Relaxed structures from a DFT study of the reaction PH3(g) + CH3* → PH2* + CH4(g) (exchange with a surface group; the molecule's H atom bonds to the surface group's C atom, and the rest of the molecule stays on the surface) at a surface Ga atom on otherwise clean GaAs(001)-c(4×4)α

They can include metastable forms and reference structures, such as a clean host or a free molecule. Learned potentials proposed many of the starting structures, and made any amorphous part.

A slab (As35CGa27H19P), relaxed in r2SCAN+rVV10 with the first 28 atoms held:
83
Lattice="11.2954 0 0 0 11.2954 0 0 0 27.5" pbc="T T F"
H 0.589 0.589 6
H 6.237 0.589 6
H 2.235 2.235 6
H 7.882 2.235 6
H 5.058 5.058 6
H 10.706 5.058 6
H 0.589 6.237 6
H 6.237 6.237 6
H 2.235 7.882 6
H 7.882 7.882 6
H 5.058 10.706 6
H 10.706 10.706 6
As 1.412 1.412 6.994
As 7.06 1.412 6.994
As 4.236 4.236 6.994
As 9.883 4.236 6.994
As 1.412 7.06 6.994
As 7.06 7.06 6.994
As 4.236 9.883 6.994
As 9.883 9.883 6.994
Ga 2.824 0 8.406
Ga 8.472 0 8.406
Ga 0 2.824 8.406
Ga 5.648 2.824 8.406
Ga 2.824 5.648 8.406
Ga 8.472 5.648 8.406
Ga 0 8.472 8.406
Ga 5.648 8.472 8.406
As 9.878 1.434 9.815
As 4.231 1.461 9.821
As 1.462 4.231 9.823
As 7.092 4.208 9.812
As 4.207 7.094 9.815
As 9.889 7.103 9.82
As 1.437 9.876 9.814
As 7.102 9.89 9.82
Ga 0.037 0.032 11.225
Ga 5.691 0.051 11.209
Ga 8.552 2.885 11.249
Ga 5.613 5.612 11.181
Ga 0.048 5.689 11.21
Ga 8.599 8.6 11.244
Ga 2.907 2.905 11.28
Ga 2.884 8.554 11.256
As 7.098 7.089 12.434
As 1.463 1.47 12.606
As 10.008 4.233 12.633
As 4.238 10.012 12.641
As 7.116 1.471 12.65
As 1.464 7.122 12.654
As 4.266 4.271 12.777
As 9.97 9.966 12.758
Ga 8.457 5.654 13.811
Ga 5.658 8.439 13.809
Ga 2.842 0.159 14.127
Ga 8.693 0.299 14.124
Ga 0.126 2.837 14.128
Ga 0.283 8.682 14.143
Ga 5.665 2.755 14.159
Ga 2.733 5.657 14.157
As 9.931 7.033 15.227
As 7.06 9.919 15.203
As 7.138 4.369 15.406
As 4.358 7.11 15.422
As 10.17 1.403 15.694
As 4.24 1.462 15.686
As 1.441 4.226 15.674
As 1.395 10.182 15.715
Ga 3.55 9.266 16.12
Ga 9.209 3.524 16.359
As 8.026 8.018 16.451
As 10.872 5.372 16.828
Ga 6.176 6.161 16.751
As 5.38 10.851 16.785
H 8.64 8.639 17.69
H 7.28 1.715 18.209
P 8.273 2.669 18.523
C 5.94 5.966 18.693
H 5.292 5.11 18.891
H 5.471 6.86 19.104
H 6.9 5.814 19.187
H 9.101 1.866 19.334
H 7.584 3.377 19.536

A slab (As35CGa27H19P), relaxed in r2SCAN+rVV10 with the first 28 atoms held:
83
Lattice="11.2954 0 0 0 11.2954 0 0 0 27.5" pbc="T T F"
H 0.589 0.589 6
H 6.237 0.589 6
H 2.235 2.235 6
H 7.882 2.235 6
H 5.058 5.058 6
H 10.706 5.058 6
H 0.589 6.237 6
H 6.237 6.237 6
H 2.235 7.882 6
H 7.882 7.882 6
H 5.058 10.706 6
H 10.706 10.706 6
As 1.412 1.412 6.994
As 7.06 1.412 6.994
As 4.236 4.236 6.994
As 9.883 4.236 6.994
As 1.412 7.06 6.994
As 7.06 7.06 6.994
As 4.236 9.883 6.994
As 9.883 9.883 6.994
Ga 2.824 0 8.406
Ga 8.472 0 8.406
Ga 0 2.824 8.406
Ga 5.648 2.824 8.406
Ga 2.824 5.648 8.406
Ga 8.472 5.648 8.406
Ga 0 8.472 8.406
Ga 5.648 8.472 8.406
As 9.875 1.437 9.815
As 4.232 1.462 9.822
As 1.461 4.231 9.821
As 7.094 4.206 9.815
As 4.208 7.091 9.813
As 9.89 7.102 9.819
As 1.434 9.878 9.814
As 7.103 9.889 9.82
Ga 0.032 0.037 11.224
Ga 5.689 0.048 11.211
Ga 5.613 5.611 11.181
Ga 0.05 5.691 11.209
Ga 2.885 8.553 11.249
Ga 8.6 8.598 11.243
Ga 2.906 2.907 11.279
Ga 8.552 2.883 11.258
As 7.091 7.094 12.433
As 1.47 1.462 12.605
As 10.01 4.238 12.641
As 1.47 7.117 12.649
As 4.233 10.008 12.633
As 7.118 1.465 12.66
As 4.272 4.265 12.778
As 9.967 9.97 12.757
Ga 8.438 5.657 13.814
Ga 5.655 8.453 13.807
Ga 2.837 0.126 14.128
Ga 8.684 0.285 14.142
Ga 0.16 2.844 14.124
Ga 0.297 8.692 14.124
Ga 5.651 2.732 14.168
Ga 2.753 5.666 14.155
As 9.921 7.059 15.205
As 7.038 9.928 15.218
As 7.112 4.356 15.43
As 4.37 7.133 15.401
As 4.22 1.436 15.686
As 10.185 1.395 15.713
As 1.463 4.24 15.682
As 1.405 10.166 15.694
Ga 9.271 3.551 16.124
Ga 3.531 9.204 16.347
As 8.019 8.025 16.451
As 10.857 5.381 16.788
Ga 6.159 6.177 16.754
As 5.38 10.864 16.82
H 8.637 8.645 17.689
H 1.697 7.455 18.38
P 2.715 8.413 18.574
C 5.94 5.974 18.697
H 5.07 5.346 18.896
H 6.822 5.499 19.127
H 5.799 6.946 19.171
H 1.992 9.37 19.315
H 3.409 7.787 19.637

A slab (As35Ga27H15P), relaxed in r2SCAN+rVV10 with the first 28 atoms held:
78
Lattice="11.2954 0 0 0 11.2954 0 0 0 27.5" pbc="T T F"
H 0.589 0.589 6
H 6.237 0.589 6
H 2.235 2.235 6
H 7.882 2.235 6
H 5.058 5.058 6
H 10.706 5.058 6
H 0.589 6.237 6
H 6.237 6.237 6
H 2.235 7.882 6
H 7.882 7.882 6
H 5.058 10.706 6
H 10.706 10.706 6
As 1.412 1.412 6.994
As 7.06 1.412 6.994
As 4.236 4.236 6.994
As 9.883 4.236 6.994
As 1.412 7.06 6.994
As 7.06 7.06 6.994
As 4.236 9.883 6.994
As 9.883 9.883 6.994
Ga 2.824 0 8.406
Ga 8.472 0 8.406
Ga 0 2.824 8.406
Ga 5.648 2.824 8.406
Ga 2.824 5.648 8.406
Ga 8.472 5.648 8.406
Ga 0 8.472 8.406
Ga 5.648 8.472 8.406
As 9.879 1.433 9.813
As 4.231 1.465 9.82
As 1.46 4.231 9.821
As 7.092 4.213 9.816
As 4.212 7.091 9.812
As 9.882 7.106 9.822
As 1.43 9.88 9.813
As 7.109 9.88 9.824
Ga 0.035 0.039 11.233
Ga 5.69 0.044 11.196
Ga 8.549 2.879 11.245
Ga 5.625 5.627 11.189
Ga 0.047 5.695 11.2
Ga 2.877 8.546 11.241
Ga 2.901 2.904 11.282
Ga 8.605 8.598 11.27
As 7.086 7.107 12.483
As 1.487 1.447 12.615
As 7.125 1.455 12.643
As 10.019 4.221 12.627
As 1.456 7.12 12.644
As 4.212 10.021 12.609
As 4.276 4.278 12.768
As 9.984 9.967 12.777
Ga 8.475 5.643 13.817
Ga 5.62 8.511 13.825
Ga 8.686 0.283 14.146
Ga 5.619 2.698 14.122
Ga 0.17 2.831 14.118
Ga 2.745 5.664 14.139
Ga 2.826 0.08 14.163
Ga 0.34 8.713 14.163
As 9.96 7.045 15.224
As 6.992 9.999 15.242
As 7.16 4.239 15.44
As 4.194 7.283 15.413
As 4.211 1.446 15.656
As 10.205 1.381 15.712
As 1.476 4.234 15.672
As 1.43 10.163 15.748
Ga 6.201 6.29 16.13
Ga 9.377 3.56 16.171
As 8.017 8.056 16.388
As 10.914 5.403 16.83
Ga 3.465 9.248 16.79
As 5.387 10.957 16.867
H 8.426 8.457 17.787
H 2.256 7.597 18.76
P 3.482 8.298 18.933
H 2.865 9.399 19.587
